Relaxed crystal structures

MgZnPN3 (Cc), relaxed in r2SCAN+rVV10:
{"group": "Cc", "cell": {"a": 9.486, "b": 5.519, "c": 4.848, "beta": 89.96}, "sites": [["Zn", "4a", 0.165, 0.1602, 0], ["Mg", "4a", 0.8361, 0.1672, -0.0113], ["P", "4a", 0.0005, 0.3385, 0.494], ["N", "4a", 0.0041, 0.3852, 0.843], ["N", "4a", 0.1411, 0.1919, 0.4118], ["N", "4a", 0.8561, 0.1989, 0.4186]]}
